Relaxed structures from a DFT study of a free-standing 1.04 nm diameter [110] nanowire of Mo (Im-3m); 24 atoms per repeat

They can include metastable forms, forms that only their symmetry keeps from distorting, and reference structures, such as a clean host or a free molecule. Many lattices were held, and may come from another functional.

A wire (24 Mo atoms), relaxed in PBEsol:
24
Lattice="4.4605 0 0 0 20.7 0 0 -10.35 17.9267" pbc="T F F"
Mo 0 3.699 5.718
Mo 0 6.651 5.718
Mo 2.23 5.175 5.754
Mo 2.23 2.313 5.86
Mo 2.23 8.037 5.86
Mo 0 2.037 7.8
Mo 0 5.175 7.823
Mo 0 8.313 7.8
Mo 2.23 3.594 7.862
Mo 2.23 6.756 7.862
Mo 2.23 0.619 8.187
Mo 2.23 9.731 8.187
Mo 0 0.619 9.74
Mo 0 9.731 9.74
Mo 2.23 2.037 10.127
Mo 0 3.594 10.065
Mo 2.23 5.175 10.104
Mo 0 6.756 10.064
Mo 2.23 8.313 10.127
Mo 0 2.313 12.067
Mo 0 8.037 12.067
Mo 2.23 3.699 12.208
Mo 0 5.175 12.173
Mo 2.23 6.651 12.208

A wire (24 Mo atoms), relaxed in r2SCAN:
24
Lattice="4.4605 0 0 0 20.7 0 0 -10.35 17.9267" pbc="T F F"
Mo 0 3.687 5.684
Mo 2.23 5.175 5.709
Mo 0 6.663 5.685
Mo 2.23 2.28 5.827
Mo 2.23 8.07 5.827
Mo 0 2.006 7.816
Mo 2.23 3.579 7.837
Mo 0 5.175 7.804
Mo 2.23 6.771 7.837
Mo 0 8.344 7.816
Mo 2.23 0.563 8.168
Mo 2.23 9.787 8.168
Mo 0 0.563 9.759
Mo 0 9.787 9.759
Mo 2.23 2.006 10.11
Mo 0 3.579 10.09
Mo 2.23 5.175 10.122
Mo 0 6.771 10.09
Mo 2.23 8.344 10.11
Mo 0 2.28 12.1
Mo 0 8.07 12.1
Mo 2.23 3.687 12.242
Mo 0 5.175 12.218
Mo 2.23 6.663 12.242

A wire (24 Mo atoms, net moment 0.9 μB), relaxed in r2SCAN:
24
Lattice="4.4605 0 0 0 20.7 0 0 -10.35 17.9267" pbc="T F F"
Mo 0 3.686 5.69
Mo 2.23 5.175 5.713
Mo 0 6.664 5.69
Mo 2.23 2.279 5.827
Mo 2.23 8.071 5.828
Mo 0 2.003 7.822
Mo 2.23 3.577 7.836
Mo 0 5.175 7.807
Mo 2.23 6.773 7.837
Mo 0 8.347 7.822
Mo 2.23 0.554 8.168
Mo 2.23 9.796 8.168
Mo 0 0.554 9.758
Mo 0 9.796 9.758
Mo 2.23 2.003 10.105
Mo 0 3.577 10.09
Mo 2.23 5.175 10.119
Mo 0 6.773 10.09
Mo 2.23 8.347 10.105
Mo 0 2.279 12.099
Mo 0 8.071 12.099
Mo 2.23 3.686 12.237
Mo 0 5.175 12.213
Mo 2.23 6.664 12.237
